Relaxed point defects in Cu2InGaTe2Se2 (C2)

Each is one defect in a periodic cell, named by the atoms that it adds and removes. Nearby atoms may have rearranged, and its site needn't be the most stable one. Unless it was free, the lattice is the bulk crystal's, which may come from another functional.

One Se vacancy (Cu12Ga6In6Se11Te12, charge -2), loosely relaxed in r2SCAN+rVV10:
47
Lattice="4.1806 -5.8718 8.353 4.1806 5.8718 8.353 -8.3229 0 8.346" pbc="T T T"
In 0.593 -0.957 2.95
Te 1.977 1.536 4.237
Se 0.093 -1.284 6.143
Ga 1.996 -2.721 6.346
Cu 1.974 3.087 6.288
Cu 0.033 -0.032 8.227
In -4.12 -0.015 8.36
In 4.067 0.108 8.401
Te -1.916 1.646 8.406
Te 2.183 -4.275 8.484
Te 1.907 1.789 8.478
Se 0.105 -1.406 10.296
Ga -1.938 -2.747 10.474
Cu -2.227 3.118 10.482
Cu 2.1 -2.764 10.594
Se -3.952 -1.356 10.637
Se 4.155 -1.396 10.577
Ga 2.231 3.698 10.565
Se -0.213 4.454 10.603
Cu 0.097 -5.832 12.504
Te 2.195 -4.415 12.52
In 0.037 0.065 12.51
Te -2.296 1.605 12.541
Te 6.113 1.605 12.548
Te -1.865 -4.21 12.643
Cu -4.313 0.032 12.645
Cu 4.074 0.004 12.556
Te 2.209 1.743 12.561
Ga 2.059 -2.834 14.514
Se 4.126 -1.408 14.514
Se 0.036 4.454 14.497
Se -4.188 -1.424 14.584
Ga -2.03 3.12 14.649
Cu 2.248 3.255 14.632
Cu -2.082 -2.652 14.665
Se 0.01 -1.398 14.732
Se -4.192 4.359 14.697
Te -2.174 -4.224 16.709
Cu -0.009 0.023 16.688
Te 1.938 1.712 16.654
In 4.09 -0.033 16.755
Te -1.944 1.704 16.851
Se -0.04 -1.39 18.674
Ga -2.095 -2.752 18.926
Cu -1.75 3.177 18.945
In 0.063 0.035 20.889
Cu 0.032 0.196 24.626

One Se vacancy (Cu12Ga6In6Se11Te12, charge -1, atomic moments summing to 0.7 μB), relaxed in r2SCAN+rVV10:
47
Lattice="4.1806 -5.8718 8.353 4.1806 5.8718 8.353 -8.3229 0 8.346" pbc="T T T"
In -0.013 -0.476 3.555
Te 2.076 1.551 4.248
Ga 2.024 -2.687 6.331
Se 0.038 -1.315 6.311
Cu 1.982 3.085 6.272
In -4.114 0.006 8.333
Cu -0.002 -0.033 8.339
In 4.095 0.062 8.375
Te -1.911 1.669 8.421
Te 1.902 1.7 8.394
Te 2.193 -4.23 8.467
Se 0.056 -1.409 10.336
Ga -1.977 -2.773 10.473
Cu 2.112 -2.688 10.529
Cu -2.152 3.199 10.458
Ga 2.365 3.478 10.456
Se 4.184 -1.397 10.574
Se -3.97 -1.318 10.624
Se -0.044 4.418 10.585
Te 2.072 -4.31 12.49
Cu 4.081 -0.011 12.546
In 0.03 0.051 12.54
Te -2.253 1.649 12.494
Te 6.042 1.678 12.527
Cu 0.058 5.866 12.497
Te -1.901 -4.249 12.626
Cu -4.224 0.045 12.642
Te 2.215 1.709 12.556
Se -4.155 -1.432 14.55
Se 4.161 -1.403 14.514
Se 0.07 4.454 14.49
Ga 2.101 -2.786 14.573
Ga -2.02 3.16 14.598
Cu 2.207 3.194 14.637
Se -4.194 4.376 14.638
Cu -2.073 -2.7 14.659
Se 0.007 -1.425 14.738
Te -2.193 -4.259 16.697
Cu -0.002 -0.018 16.686
Te 1.938 1.661 16.664
In 4.134 -0.028 16.765
Te -1.942 1.679 16.757
Se -0.037 -1.416 18.666
Ga -2.092 -2.782 18.887
Cu -1.456 2.924 18.872
In -0.01 0.06 20.841
Cu -0.01 0.216 24.543

One Se vacancy (Cu12Ga6In6Se11Te12), relaxed in HSE06:
47
Lattice="4.1806 -5.8718 8.353 4.1806 5.8718 8.353 -8.3229 0 8.346" pbc="T T T"
In -0.289 -0.449 3.734
Te 1.959 1.378 4.146
Cu 1.992 2.996 6.194
Ga 2.048 -2.684 6.302
Se 0.076 -1.281 6.336
In -4.099 0.028 8.341
Te 2.217 -4.226 8.422
Cu 0.093 0.078 8.394
In 4.129 0.091 8.397
Te -1.904 1.678 8.4
Te 2.029 1.852 8.505
Se 0.052 -1.385 10.346
Ga -1.956 -2.769 10.462
Cu 2.126 -2.659 10.475
Se 4.219 -1.399 10.545
Cu -2.117 3.202 10.452
Se -3.932 -1.324 10.579
Se 0.024 4.454 10.57
Ga 2.292 3.436 10.692
Te 1.983 -4.253 12.466
Cu 4.123 -0.04 12.547
In -0.014 0.054 12.534
Te -2.265 1.649 12.488
Te 6.051 1.704 12.506
Cu 0.007 5.868 12.528
Te -1.952 -4.235 12.606
Cu -4.228 0.014 12.624
Te 2.226 1.669 12.646
Se 4.174 -1.435 14.534
Se -4.203 4.345 14.542
Se 0.035 4.459 14.531
Ga 2.12 -2.781 14.581
Se -4.17 -1.409 14.594
Ga -2.035 3.159 14.578
Cu -2.069 -2.682 14.657
Se 0.049 -1.431 14.695
Cu 2.207 3.234 14.698
Te -2.175 -4.276 16.683
Cu 0.003 -0.058 16.685
In 4.172 -0.005 16.732
Te 1.957 1.63 16.699
Te -1.921 1.668 16.702
Se -0.06 -1.464 18.683
Cu -1.415 2.902 18.822
Ga -2.111 -2.83 18.861
In -0.032 0.066 20.793
Cu 0.006 0.207 24.444

One Se vacancy (Cu12Ga6In6Se11Te12, charge -1, atomic moments summing to 0.7 μB), relaxed in HSE06:
47
Lattice="4.1806 -5.8718 8.353 4.1806 5.8718 8.353 -8.3229 0 8.346" pbc="T T T"
In -0.021 -0.467 3.561
Te 2.052 1.539 4.225
Ga 2.021 -2.695 6.337
Se 0.06 -1.32 6.279
Cu 1.986 3.08 6.265
In -4.116 0.025 8.332
Cu 0.006 -0.039 8.33
In 4.087 0.074 8.375
Te -1.916 1.663 8.409
Te 1.911 1.712 8.418
Te 2.187 -4.241 8.452
Se 0.039 -1.407 10.36
Ga -1.98 -2.765 10.474
Cu 2.112 -2.693 10.532
Se 4.205 -1.396 10.539
Cu -2.144 3.199 10.458
Ga 2.364 3.464 10.467
Se -3.96 -1.312 10.591
Se -0.022 4.426 10.551
Te 2.079 -4.322 12.503
Cu 4.091 -0.024 12.543
In 0.034 0.061 12.538
Te -2.23 1.644 12.511
Te 6.063 1.673 12.549
Cu 0.044 5.862 12.496
Te -1.924 -4.244 12.612
Cu -4.223 0.038 12.641
Te 2.221 1.708 12.551
Se 4.142 -1.411 14.543
Se 0.031 4.453 14.521
Ga 2.107 -2.802 14.568
Se -4.178 -1.437 14.58
Ga -2.032 3.154 14.601
Cu 2.198 3.202 14.643
Se -4.173 4.386 14.609
Cu -2.066 -2.691 14.66
Se 0.042 -1.427 14.704
Te -2.169 -4.245 16.722
Cu 0 -0.024 16.677
Te -1.955 1.674 16.738
Te 1.945 1.669 16.687
In 4.122 -0.01 16.759
Se -0.051 -1.416 18.683
Ga -2.087 -2.778 18.892
Cu -1.472 2.934 18.868
In -0.015 0.061 20.835
Cu 0.011 0.206 24.56

One Se vacancy (Cu12Ga6In6Se11Te12, charge -2), relaxed in HSE06:
47
Lattice="4.1806 -5.8718 8.353 4.1806 5.8718 8.353 -8.3229 0 8.346" pbc="T T T"
In 0.579 -0.961 3.037
Te 1.938 1.538 4.231
Se 0.111 -1.283 6.119
Cu 1.978 3.078 6.287
Ga 1.992 -2.718 6.358
Cu 0.031 -0.038 8.222
In -4.121 0.002 8.36
In 4.057 0.12 8.402
Te -1.928 1.641 8.384
Te 2.177 -4.285 8.47
Te 1.908 1.788 8.498
Se 0.079 -1.403 10.327
Ga -1.95 -2.739 10.474
Se 4.185 -1.394 10.546
Cu -2.232 3.112 10.476
Cu 2.107 -2.767 10.6
Se -3.942 -1.332 10.612
Ga 2.226 3.688 10.565
Se -0.205 4.459 10.572
Cu 0.085 -5.828 12.505
Te 2.227 -4.443 12.52
In 0.05 0.071 12.516
Te 2.207 1.736 12.545
Te -1.899 -4.205 12.626
Cu 4.096 0.001 12.552
Te -2.27 1.597 12.558
Te 6.128 1.627 12.565
Cu -4.328 0.041 12.66
Ga 2.072 -2.856 14.498
Se 4.107 -1.415 14.538
Se 0.009 4.454 14.528
Se -4.206 -1.425 14.62
Ga -2.028 3.117 14.646
Cu 2.249 3.254 14.63
Cu -2.072 -2.643 14.666
Se 0.052 -1.407 14.701
Se -4.159 4.365 14.651
Te -2.151 -4.218 16.726
Cu -0.006 0.014 16.679
In 4.089 -0.023 16.75
Te 1.947 1.713 16.673
Te -1.961 1.698 16.826
Se -0.06 -1.392 18.691
Ga -2.091 -2.76 18.929
Cu -1.748 3.185 18.929
In 0.046 0.044 20.872
Cu 0.051 0.19 24.615

One Cu vacancy (Cu31Ga16In16Se32Te32, charge -1), relaxed in r2SCAN+rVV10:
127
Lattice="-8.3229 -11.7436 8.346 8.3229 -11.7436 -8.346 8.3484 -11.7436 8.3554" pbc="T T T"
Se 8.308 -13.129 -6.372
Te 6.113 -9.96 -4.401
In 4.166 -17.595 -4.175
Te 10.265 -15.966 -4.23
Cu 4.256 -11.698 -4.192
In 8.255 -11.661 -4.173
In 12.491 -17.62 -4.148
Te 6.398 -15.958 -4.117
Se 8.325 -19.026 -2.201
Se 4.166 -13.123 -2.233
Ga 6.251 -20.366 -2.082
Cu 2.074 -20.302 -2.071
Cu 10.416 -20.308 -2.063
Ga 2.102 -14.486 -2.095
Cu 6.247 -14.407 -2.096
Se 4.173 -19.027 -1.968
Se 8.333 -13.127 -1.979
Se 4.173 -7.286 -1.981
Se 12.511 -19.045 -1.944
Te 6.108 -15.945 -0.067
Te 1.933 -10.098 -0.068
In 4.154 -23.474 -0.005
In 12.573 -23.409 0.005
Cu 16.572 -23.44 0.024
Te 10.268 -21.858 -0.045
Te 1.927 -21.842 -0.043
In 0.036 -17.643 0.047
Cu 4.181 -17.629 -0.004
In 8.335 -17.587 0.006
Cu 8.325 -11.759 0.003
In 4.177 -11.723 -0.007
Te 6.4 -10.077 0.047
Cu 4.157 -5.905 -0.008
Te 6.405 -21.853 0.061
Cu 12.481 -17.682 0.052
Te 2.246 -15.959 0.057
Te 10.576 -15.961 0.068
Te 2.228 -4.221 0.065
Te 14.713 -21.704 0.236
Se 8.328 -24.912 1.972
Se 12.44 -19.101 1.976
Se 4.212 -19.011 1.97
Se -0.011 -13.168 1.966
Se 8.327 -13.146 1.974
Se 4.155 -7.286 1.97
Ga 6.253 -26.257 2.091
Cu 2.065 -26.16 2.091
Cu 10.441 -26.159 2.09
Ga 14.588 -26.213 2.094
Ga 2.136 -20.335 2.093
Cu 6.257 -20.313 2.091
Ga 10.379 -20.342 2.087
Ga -2.082 -14.527 2.086
Ga 6.256 -14.488 2.089
Cu 2.095 -14.423 2.085
Cu -2.081 -8.552 2.086
Ga 2.086 -8.635 2.086
Se 4.179 -24.91 2.208
Se 12.522 -24.872 2.204
Se 0.075 -19.091 2.202
Se 8.303 -19.014 2.211
Se 4.185 -13.145 2.205
Se 0.013 -7.284 2.205
Te 10.28 -27.707 4.115
Te 6.107 -21.852 4.121
Cu 0.028 -17.679 4.132
In 12.472 -17.646 4.131
Te 1.936 -15.959 4.113
Te 10.266 -15.959 4.124
Te -2.229 -10.095 4.112
Te 6.109 -10.077 4.136
Te 6.407 -27.726 4.247
Cu 4.17 -23.531 4.187
In 8.354 -23.475 4.185
Te 2.243 -21.855 4.228
Te 10.583 -21.846 4.225
In 4.175 -17.582 4.175
Cu 8.331 -17.632 4.183
Te -1.938 -16.021 4.222
Te 6.407 -15.946 4.246
Cu 4.182 -11.76 4.177
In 0.005 -11.732 4.169
Te 2.239 -10.096 4.243
Cu 0.004 -5.894 4.175
Se -0.005 -19.047 6.126
Se 8.337 -19.031 6.147
Se -4.168 -13.172 6.136
Se 8.335 -30.774 6.16
Se 4.174 -24.922 6.156
Ga -2.092 -20.412 6.191
Cu 2.091 -20.306 6.246
Cu -2.079 -14.461 6.235
Se 4.176 -13.132 6.157
Ga 6.274 -32.152 6.337
Ga 2.074 -26.23 6.265
Cu 6.265 -26.206 6.294
Ga 6.258 -20.365 6.263
Cu 10.435 -20.305 6.251
Ga 2.112 -14.487 6.263
Cu 6.264 -14.408 6.274
Se 8.354 -24.914 6.39
Se 4.184 -19.022 6.38
Se 0.013 -13.176 6.369
Se 8.344 -13.12 6.412
Te 6.123 -27.764 8.307
Te 1.948 -21.837 8.286
In 0.015 -17.618 8.331
Te -2.223 -15.982 8.282
Te 6.11 -15.958 8.296
Cu 0.015 -11.788 8.34
In 4.178 -23.476 8.357
Cu 8.347 -23.517 8.355
Te 6.415 -21.838 8.416
Cu 4.178 -17.637 8.352
In 8.339 -17.596 8.353
Te 2.244 -15.965 8.413
Se 4.173 -19.029 10.32
Cu 2.094 -26.167 10.441
Ga 2.099 -20.377 10.441
Cu -2.069 -20.298 10.438
Se 4.198 -24.909 10.561
Se 0.03 -19.027 10.557
In 0.007 -23.466 12.532
Cu 4.183 -23.516 12.527
Cu 0.026 -17.648 12.536
Te 2.252 -21.84 12.595
Ga 2.084 -26.23 14.619

One Cu vacancy (Cu11Ga6In6Se12Te12, charge -1), relaxed in HSE06:
47
Lattice="4.1806 -5.8718 8.353 4.1806 5.8718 8.353 -8.3229 0 8.346" pbc="T T T"
Cu -4.083 0.024 4.163
In -0.067 0.075 4.185
Ga 2.1 -2.787 6.317
Se 0.04 -1.415 6.338
Cu 2.093 3.167 6.272
In -4.155 0.042 8.342
Te 1.959 1.6 8.319
Cu -0.004 -0.093 8.393
Te -1.911 1.637 8.373
Te 2.212 -4.1 8.541
Ga -2.096 -2.729 10.431
Se -0.029 -1.499 10.361
Ga 2.103 3.104 10.435
Cu -2.03 3.191 10.43
Se 4.138 4.469 10.354
Se 4.258 -1.471 10.521
Se -4.157 -1.41 10.521
Se 0.07 4.472 10.523
Te 1.972 -4.097 12.334
Cu 4.191 -0.08 12.493
Cu -4.15 -0.047 12.534
In -0.013 -0.011 12.477
Te 6.108 1.649 12.504
Te -2.214 1.653 12.485
Te -1.927 -4.242 12.553
Te -6.087 1.625 12.56
Te 2.238 1.603 12.559
Se -4.165 -1.428 14.536
Se 4.169 -1.428 14.537
Se 0.009 4.471 14.508
Ga 2.099 -2.793 14.559
Cu -2.062 -2.7 14.612
Ga -2.057 3.137 14.611
Cu 2.105 3.175 14.604
Se 0.053 -1.423 14.691
Se -4.122 4.471 14.716
Te -2.209 -4.234 16.674
In -4.116 -0.003 16.74
Cu 0.015 -0.048 16.688
Cu 8.263 0.023 16.706
In 4.249 0.069 16.685
Te 1.956 1.632 16.661
Te -1.907 1.655 16.741
Se 0.054 -1.415 18.705
Ga -2.015 -2.724 18.792
Cu -2.091 3.196 18.794
In 0.015 0.041 20.883

One Cu vacancy (Cu11Ga6In6Se12Te12, atomic moments summing to 0.8 μB), relaxed in HSE06:
47
Lattice="4.1806 -5.8718 8.353 4.1806 5.8718 8.353 -8.3229 0 8.346" pbc="T T T"
Cu -4.089 0.02 4.166
In -0.073 0.072 4.184
Ga 2.092 -2.784 6.317
Se 0.031 -1.414 6.348
Cu 2.096 3.17 6.267
In -4.158 0.038 8.341
Te 1.957 1.601 8.312
Cu -0.002 -0.094 8.397
In 4.2 -0.01 8.398
Te -1.905 1.637 8.372
Te 2.227 -4.089 8.551
Ga -2.101 -2.726 10.425
Se -0.022 -1.504 10.359
Ga 2.097 3.102 10.432
Cu -2.026 3.193 10.422
Se 4.144 4.467 10.352
Se 4.25 -1.472 10.532
Se -4.162 -1.407 10.53
Se 0.065 4.473 10.533
Te 1.963 -4.097 12.329
Cu 4.195 -0.08 12.493
Cu -4.15 -0.046 12.535
In -0.018 -0.017 12.474
Te -2.218 1.655 12.477
Te 6.106 1.652 12.499
Te -1.923 -4.239 12.553
Te -6.085 1.625 12.561
Te 2.241 1.598 12.56
Se -4.16 -1.426 14.535
Se 4.178 -1.425 14.537
Se 0.014 4.467 14.509
Ga 2.098 -2.789 14.555
Cu -2.06 -2.696 14.606
Ga -2.063 3.135 14.608
Cu 2.107 3.174 14.598
Se 0.048 -1.422 14.701
Se -4.127 4.472 14.726
Te -2.21 -4.231 16.666
Cu 0.02 -0.048 16.69
Cu 8.268 0.024 16.708
In 4.258 0.068 16.688
Te 1.961 1.63 16.655
Te -1.902 1.653 16.743
Se 0.059 -1.415 18.703
Ga -2.022 -2.723 18.791
Cu -2.087 3.201 18.79
In 0.012 0.034 20.884

Te in place of one Se atom (Cu32Ga16In16Se31Te33), relaxed in r2SCAN+rVV10:
128
Lattice="-8.3229 -11.7436 8.346 8.3229 -11.7436 -8.346 8.3484 -11.7436 8.3554" pbc="T T T"
Se 8.319 -13.157 -6.379
Ga 6.248 -14.502 -6.26
In 4.165 -17.601 -4.172
Te 10.264 -15.967 -4.237
Cu 4.164 -11.77 -4.175
Te 6.096 -10.094 -4.238
Te 6.4 -15.965 -4.105
Se 8.318 -19.03 -2.205
Se 4.164 -13.154 -2.205
Ga 6.24 -20.363 -2.081
Cu 10.417 -20.28 -2.071
Ga 2.095 -14.498 -2.092
Cu 6.256 -14.42 -2.084
Se 4.172 -19.031 -1.966
Se 12.518 -19.034 -1.966
Se 8.35 -13.158 -1.964
Se 4.186 -7.285 -1.963
Te 1.933 -21.841 -0.067
Te 10.269 -21.84 -0.063
Te 6.106 -15.965 -0.062
Te 1.966 -10.053 -0.091
In 4.17 -23.473 0.002
In 12.506 -23.473 0.007
Cu 4.192 -17.658 0.001
Cu 12.481 -17.658 0.001
In -0.006 -17.598 0.007
In 8.335 -17.605 0.001
Te 2.259 -16.001 0.039
Cu 8.337 -11.766 -0.002
In 4.173 -11.727 0.001
In 0.002 -5.856 -0.002
Cu 4.167 -5.896 0.002
Te 6.404 -21.837 0.068
Te 14.741 -21.838 0.072
Te 10.566 -15.969 0.072
Te 6.409 -10.092 0.069
Te 2.237 -4.221 0.067
Te 0.054 -13.145 1.921
Se 8.333 -24.908 1.967
Se 4.165 -19.033 1.972
Se 12.493 -19.034 1.972
Se 8.334 -13.148 1.968
Se 4.164 -7.282 1.969
Cu 2.09 -26.164 2.088
Ga 6.259 -26.246 2.09
Cu 10.429 -26.166 2.093
Ga 2.092 -20.376 2.087
Ga 10.424 -20.377 2.09
Cu 6.258 -20.296 2.091
Cu 2.233 -14.506 2.09
Ga 6.282 -14.501 2.09
Ga 2.091 -8.625 2.092
Cu -2.076 -8.544 2.094
Se 4.187 -24.903 2.209
Se 12.523 -24.902 2.214
Se 0.017 -19.036 2.206
Se 8.351 -19.033 2.21
Se 4.226 -13.153 2.214
Se 0.019 -7.282 2.207
Te 10.278 -27.711 4.113
Te 6.106 -21.838 4.113
Te 1.942 -15.992 4.122
Te 10.269 -15.973 4.114
Te -2.24 -10.081 4.121
Te 6.114 -10.092 4.11
In 4.177 -29.345 4.179
Te 6.412 -27.71 4.243
In 0.008 -23.473 4.175
Cu 4.173 -23.515 4.177
In 8.344 -23.469 4.155
Te 2.243 -21.838 4.243
Te 10.581 -21.838 4.243
Cu -0.007 -17.647 4.17
In 4.18 -17.609 4.182
Cu 8.333 -17.644 4.175
In 12.499 -17.616 4.186
Te -1.945 -15.984 4.245
Te 6.409 -15.965 4.244
Cu 4.181 -11.765 4.182
Cu 0.006 -5.897 4.175
In 0.013 -11.67 4.273
Te 2.266 -10.068 4.257
Se 4.168 -24.899 6.146
Se 0.002 -19.026 6.142
Se 8.33 -19.025 6.144
Se -4.169 -13.157 6.139
Se 4.171 -13.157 6.145
Se 8.337 -30.768 6.151
Cu 10.433 -20.267 6.24
Ga 6.269 -32.115 6.265
Cu 10.426 -32.036 6.269
Ga 2.099 -26.247 6.264
Cu 6.258 -26.169 6.268
Se 8.358 -24.908 6.346
Ga -2.067 -20.372 6.261
Ga 6.253 -20.361 6.26
Cu 2.092 -20.292 6.262
Ga -6.238 -14.504 6.256
Ga 2.1 -14.5 6.263
Cu -2.079 -14.425 6.257
Cu 6.265 -14.42 6.266
Se 4.185 -19.028 6.386
Se 0.02 -13.17 6.417
Se 8.361 -13.16 6.386
Cu 8.359 -23.416 8.212
Te 6.087 -27.737 8.272
Te 1.95 -21.838 8.284
Te -2.222 -15.967 8.282
Te 6.114 -15.967 8.287
In 4.186 -23.473 8.354
Te 6.408 -21.812 8.412
In 0.015 -17.599 8.351
Cu 4.179 -17.641 8.353
Te 2.251 -15.966 8.418
Cu 0.012 -11.765 8.362
Cu 8.347 -11.772 8.353
Se 4.176 -19.027 10.321
Cu 6.267 -32.038 10.439
Ga 6.181 -26.292 10.44
Cu 2.076 -26.175 10.438
Ga 2.104 -20.372 10.437
Cu -2.064 -20.288 10.435
Se 4.152 -24.903 10.562
Se 0.032 -19.028 10.557
In 0.023 -23.474 12.526
Cu 4.182 -23.512 12.528
Cu 0.02 -17.642 12.525
Te 2.254 -21.834 12.593

Te in place of one Se atom (Cu12Ga6In6Se11Te13), relaxed in HSE06:
48
Lattice="4.1806 -5.8718 8.353 4.1806 5.8718 8.353 -8.3229 0 8.346" pbc="T T T"
In 0.01 0.097 4.259
Ga 2.088 -2.745 6.255
Cu 2.102 3.212 6.284
Se 0.028 -1.427 6.369
In -4.16 0.036 8.345
Te 1.918 1.617 8.286
Te 2.23 -4.206 8.39
Cu -0.006 -0.064 8.358
In 4.171 0.044 8.354
Te -1.92 1.635 8.393
Te 4.226 4.459 10.296
Ga -2.038 -2.764 10.433
Cu 2.117 -2.675 10.448
Se 0.009 -1.428 10.36
Ga 2.016 3.061 10.435
Cu -2.091 3.189 10.427
Se -4.071 -1.404 10.527
Se 4.222 -1.41 10.527
Se 0.009 4.454 10.527
Te 1.941 -4.208 12.497
Cu -4.154 -0.038 12.529
In 0.003 0.018 12.536
Cu 4.177 -0.047 12.527
Te -2.211 1.641 12.473
Te 6.128 1.622 12.498
Cu 0.019 5.824 12.526
Te -1.909 -4.233 12.566
Te 2.235 1.618 12.578
Te -6.058 1.672 12.585
Se -4.176 -1.413 14.525
Se 4.168 -1.42 14.533
Se 0.006 4.451 14.528
Cu -2.064 -2.658 14.586
Ga 2.104 -2.749 14.623
Ga -2.042 3.106 14.604
Cu 2.098 3.183 14.608
Se 0.057 -1.416 14.711
Se -4.09 4.448 14.673
Te -2.184 -4.193 16.635
Cu 0.036 -0.052 16.7
In 4.195 0.032 16.703
Te -1.891 1.615 16.722
Te 1.967 1.638 16.658
Se -0.003 -1.424 18.696
Ga -2.058 -2.757 18.79
Cu -1.906 3.115 18.796
In 0.042 0.028 20.864
Cu 0.034 0.056 24.915

One Te vacancy (Cu12Ga6In6Se12Te11, charge +2), relaxed in r2SCAN+rVV10:
47
Lattice="4.1806 -5.8718 8.353 4.1806 5.8718 8.353 -8.3229 0 8.346" pbc="T T T"
In 0.407 -0.352 4.102
Te 2.138 1.745 4.271
Ga 2.16 -2.826 6.33
Cu 2.098 3.275 6.321
Se 0.049 -1.487 6.404
Cu 0.103 -0.082 8.338
Te -1.888 1.539 8.331
Te 1.945 1.653 8.262
In -4.214 -0.002 8.36
In 4.182 0.03 8.356
Te 2.309 -4.275 8.507
Cu 2.119 -2.343 10.08
Se 4.159 4.387 10.211
Se -0.011 -1.391 10.343
Cu -2.091 3.118 10.363
Ga 2.07 3.058 10.432
Ga -2.082 -2.743 10.454
Se 0.009 4.391 10.478
Se -4.158 -1.404 10.586
Se 4.2 -1.376 10.596
Cu -4.296 0.012 12.548
Cu 4.195 0.019 12.549
In -0.001 0.102 12.503
Te -2.298 1.632 12.45
Te 6.175 1.617 12.506
Cu -0.34 5.517 12.481
Te -1.744 -4.177 12.607
Te 2.269 1.657 12.599
Se -4.161 -1.407 14.497
Se 4.173 -1.368 14.517
Se 0.021 4.419 14.512
Cu -2.106 -2.669 14.627
Ga -2.072 3.088 14.608
Cu 2.112 3.185 14.624
Se -0.043 -1.361 14.718
Se -4.118 4.471 14.687
Ga 2.068 -2.438 14.979
Te -2.225 -4.208 16.637
Cu -4.096 5.823 16.648
Cu 0.016 -0.026 16.715
In 4.179 0.107 16.74
Te 1.922 1.676 16.659
Te -1.9 1.642 16.775
Se 0.043 -1.429 18.667
Ga -2.06 -2.724 18.756
Cu -2.058 3.182 18.828
In 0.159 0.057 20.848

One Te vacancy (Cu12Ga6In6Se12Te11, charge -2), relaxed in r2SCAN+rVV10:
47
Lattice="4.1806 -5.8718 8.353 4.1806 5.8718 8.353 -8.3229 0 8.346" pbc="T T T"
In -1.084 0.246 4.079
Te 1.847 1.471 4.222
Cu 2.123 3.108 6.178
Se 0.037 -1.354 6.336
Ga 2.051 -2.694 6.424
Te -1.878 1.738 7.976
Te 1.944 1.572 8.268
Cu -0.082 -0.069 8.367
In -4.035 0.082 8.35
Te 2.23 -4.122 8.716
Cu -2.054 3.097 10.191
Se 0.049 -1.389 10.412
Ga 2.214 3.059 10.383
Se 4.182 4.462 10.372
Ga -2 -2.758 10.479
Se 0.079 4.35 10.518
Se -4.075 -1.389 10.572
Se 4.233 -1.405 10.639
Cu 2.118 -2.636 11.096
Te -2.364 1.707 12.398
Cu 0.353 5.717 12.475
Te -1.637 -4.314 12.585
Cu -4.348 0.018 12.573
Cu 4.296 0.049 12.583
In -0.099 0.11 12.591
Te 2.262 1.623 12.591
Te 6.245 1.701 12.569
Ga 2.088 -2.677 13.662
Se -4.124 -1.442 14.524
Se 4.305 -1.381 14.509
Se 0.083 4.428 14.509
Cu -2.025 -2.714 14.599
Ga -2.065 3.152 14.589
Se 0.016 -1.385 14.709
Cu 2.21 3.165 14.664
Se -4.154 4.466 14.732
Te -2.197 -4.257 16.666
In -4.111 -0.005 16.733
Cu 0.007 -0.038 16.706
In 4.274 -0.005 16.699
Te 1.99 1.607 16.692
Cu 8.286 -0.011 16.751
Te -1.893 1.676 16.777
Se 0.025 -1.455 18.678
Cu -2.027 3.232 18.833
Ga -2.058 -2.833 18.889
In 0.156 0.026 20.87
